Relaxed point defects in ZrS3 (P21/m)

Each is one defect in a periodic cell, named by the atoms that it adds and removes. Nearby atoms may have rearranged, and its site needn't be the most stable one. Unless it was free, the lattice is the bulk crystal's, which may come from another functional.

One Zr vacancy (S36Zr11, charge +1, atomic moments summing to 0.7 μB), loosely relaxed in r2SCAN+rVV10:
47
Lattice="3.9947 0 8.9362 10.2943 0 -0.0063 0 10.911 0" pbc="T T T"
S 10.307 2.73 1.431
S 4.933 2.761 1.4
S 6.747 9.957 1.367
S 6.989 2.726 1.505
S 4.812 6.341 1.492
S 1.709 6.391 1.526
S 6.866 6.365 1.461
S 9.965 6.366 1.547
S 4.694 9.993 1.526
S 1.351 10.074 1.462
S 1.89 2.484 1.904
S 9.768 10.296 1.931
Zr 5.851 0.902 2.997
Zr 5.813 8.172 3.042
Zr 5.895 4.544 3.05
Zr 10.923 8.225 3.145
Zr 11.08 4.526 3.155
S 8.464 0.76 3.858
S 3.245 1.045 3.879
S 8.469 4.497 3.937
S 3.237 8.226 3.948
S 3.328 4.602 3.983
S 8.384 8.125 3.982
S 5.911 2.692 4.879
S 5.858 6.366 4.926
S 5.82 10.027 4.876
S 11.012 6.373 4.992
S 11.04 2.822 5.069
S 10.974 9.899 5.087
Zr 8.512 2.658 5.77
Zr 3.289 2.793 5.842
Zr 8.404 6.306 5.838
Zr 3.319 6.42 5.848
Zr 3.212 10.08 5.777
Zr 8.429 9.936 5.851
S 4.332 0.934 7.333
S 9.471 0.845 7.383
S 7.419 0.89 7.366
S 12.574 0.979 7.418
S 7.417 4.443 7.394
S 9.464 4.477 7.375
S 4.377 4.609 7.412
S 9.439 8.09 7.412
S 4.361 8.294 7.35
S 12.618 4.628 7.455
S 7.389 8.118 7.457
S 12.614 8.267 7.458

Zr in place of one S atom (S35Zr13, charge -1, atomic moments summing to 0.7 μB), loosely relaxed in r2SCAN+rVV10:
48
Lattice="3.9947 0 8.9362 10.2943 0 -0.0063 0 10.911 0" pbc="T T T"
Zr 6.047 0.905 0.307
S 1.747 6.365 1.446
S 6.827 6.36 1.439
S 9.99 6.369 1.449
S 1.88 2.696 1.526
S 9.852 2.721 1.518
S 4.78 6.36 1.492
S 1.877 10.033 1.522
S 9.859 10.014 1.518
S 4.537 2.578 1.637
S 4.531 10.147 1.634
S 7.266 2.643 1.669
S 7.265 10.08 1.67
Zr 11.004 0.911 2.948
Zr 5.837 4.439 2.971
Zr 11.015 4.492 2.972
Zr 11.014 8.237 2.975
Zr 5.83 8.286 2.967
Zr 5.849 0.906 3.24
S 8.418 4.619 3.892
S 8.415 8.117 3.895
S 8.434 0.912 4.018
S 3.27 4.514 3.965
S 3.269 8.216 3.966
S 3.23 0.909 4.097
S 5.84 6.362 4.847
S 10.956 2.73 4.924
S 10.99 6.367 4.87
S 10.961 10.004 4.922
S 5.83 2.774 5.048
S 5.835 9.946 5.046
Zr 8.403 2.841 5.704
Zr 8.414 9.897 5.708
Zr 3.26 6.365 5.787
Zr 8.415 6.369 5.797
Zr 3.187 2.755 5.878
Zr 3.193 9.979 5.88
S 9.464 4.522 7.349
S 8.329 0.912 7.382
S 12.293 0.909 7.388
S 7.409 4.54 7.39
S 4.268 4.564 7.394
S 12.508 4.6 7.422
S 12.509 8.136 7.421
S 4.269 8.16 7.394
S 7.412 8.209 7.388
S 9.466 8.203 7.359
S 4.065 0.911 7.562
